Relaxed structures: In0.125Ga0.875As/In0.0625Al0.3125Ga0.625As0.6875P0.3125 on In0.125Al0.875As(001)

Each layer is strained to the substrate's lattice, and an alloy is one quasirandom cell.

Bulk In0.0625Al0.3125Ga0.625As0.6875P0.3125, strained in its (001) plane (5 Al, 11 As, 10 Ga, 1 In and 5 P atoms), relaxed in r2SCAN+rVV10:
32
Lattice="8.0865 0 0 0 8.0865 0 0 0 11.0397" pbc="T T T"
Al 4.06 0.015 0.726
Ga 8.063 0.016 0.705
Ga 0.033 4.025 0.74
Ga 4.008 4.023 0.758
As 6.077 0.012 2.12
P 2.004 4.041 2.098
As 6.08 4.03 2.118
As 2.006 8.086 2.103
Ga 6.117 2.019 3.503
Al 1.971 2.074 3.459
Al 1.971 6.011 3.461
Ga 6.115 6.067 3.504
As 4.049 2.029 4.811
P 8.081 2.034 4.822
P 0.006 6.057 4.842
As 4.036 6.06 4.836
Ga 0.023 0.017 6.142
Al 4.011 0.017 6.207
Ga 4.105 4.032 6.215
Ga 8.029 4.034 6.155
P 2.006 0.098 7.477
As 2.009 3.954 7.487
P 6.08 4.041 7.564
As 6.076 8.084 7.567
Al 2.015 1.982 8.913
Ga 6.074 2.071 8.933
Ga 6.075 6.009 8.934
In 2.021 6.108 8.922
As 0.009 2.03 10.335
As 4.035 2.025 10.336
As 4.134 6.055 10.424
As 8.005 6.053 10.418

A superlattice of the two layers (8 Al, 40 As, 35 Ga, 5 In and 8 P atoms), relaxed in r2SCAN:
96
Lattice="8.0865 0 0 0 8.0865 0 0 0 33.6484" pbc="T T T"
Ga 0.028 4.068 0.67
In 0.039 8.066 0.654
Ga 4.008 8.061 0.736
Ga 4.023 4.065 0.752
As 6.089 4.138 2.064
As 5.994 7.988 2.124
As 2.006 4.049 2.168
As 2.093 8.085 2.247
Ga 2.028 2.039 3.61
In 6.064 2.036 3.581
Ga 2.027 6.05 3.611
Ga 6.062 6.05 3.585
As 4.05 6.051 5.011
As 8.082 6.065 5.009
As 0.087 2.02 5.087
As 3.961 2.029 5.089
Ga 0.015 4.058 6.445
Ga 4.032 4.056 6.435
Ga 0.015 8.07 6.448
Ga 4.031 8.068 6.44
As 6.064 0 7.841
As 6.051 4.043 7.819
As 2.039 4.057 7.841
As 2.025 8.074 7.863
Ga 2.039 2.036 9.242
Ga 6.049 2.036 9.239
Ga 2.038 6.052 9.24
Ga 6.048 6.051 9.236
As 0 2.108 10.607
As 0.009 5.982 10.585
As 4.045 2.018 10.685
As 4.031 6.068 10.663
Ga 0.018 4.06 12.077
Ga 4.031 4.057 12.077
In 0.015 8.075 12.105
Ga 4.03 8.072 12.094
As 6.065 4.133 13.443
As 2.028 4.043 13.52
As 2.122 0.006 13.621
As 5.965 7.992 13.561
Ga 2.05 2.049 14.982
In 6.04 2.057 14.995
Ga 2.048 6.043 14.97
Ga 6.041 6.026 14.99
As 0.102 2.033 16.447
As 4.031 6.033 16.425
As 0.015 6.051 16.356
As 3.941 2.049 16.52
Ga 0.063 4.064 17.82
Ga 0.031 8.063 17.778
Al 4.011 8.063 17.825
Ga 3.977 4.065 17.896
P 1.989 4.068 19.237
As 6.092 4.058 19.186
As 2.002 8.062 19.243
As 6.085 8.074 19.155
Ga 6.121 2.015 20.545
Al 1.965 2.075 20.557
Al 1.965 6.013 20.604
Ga 6.12 6.075 20.595
As 4.06 2.029 21.884
P 8.068 2.033 21.903
As 4.047 6.063 21.939
P 8.08 6.061 21.955
Ga 0.014 0.024 23.236
Ga 8.021 4.029 23.248
Al 4.016 0.025 23.296
Ga 4.111 4.027 23.304
P 2.004 0.102 24.559
As 2.009 3.953 24.575
As 6.074 0.001 24.662
P 6.079 4.039 24.663
Al 2.011 1.979 25.999
Ga 6.075 2.07 26.026
Ga 6.076 6.012 26.028
In 2.017 6.114 26.012
As 0.007 2.025 27.425
As 4.035 2.014 27.412
As 4.135 6.066 27.512
As 8.001 6.057 27.52
Al 4.068 0.022 28.864
Ga 8.051 0.023 28.854
Ga 0.029 4.017 28.871
Ga 4.007 4.015 28.852
As 2.009 0.011 30.225
P 2.026 4.028 30.194
As 6.053 4.015 30.229
As 6.07 0.023 30.295
Al 1.986 6 31.534
Al 1.989 2.083 31.584
Ga 6.093 6.033 31.626
Ga 6.096 2.048 31.679
P 0.025 2.132 32.934
P 0.032 5.955 32.875
As 4.019 2.03 33.019
As 4.003 6.053 32.958
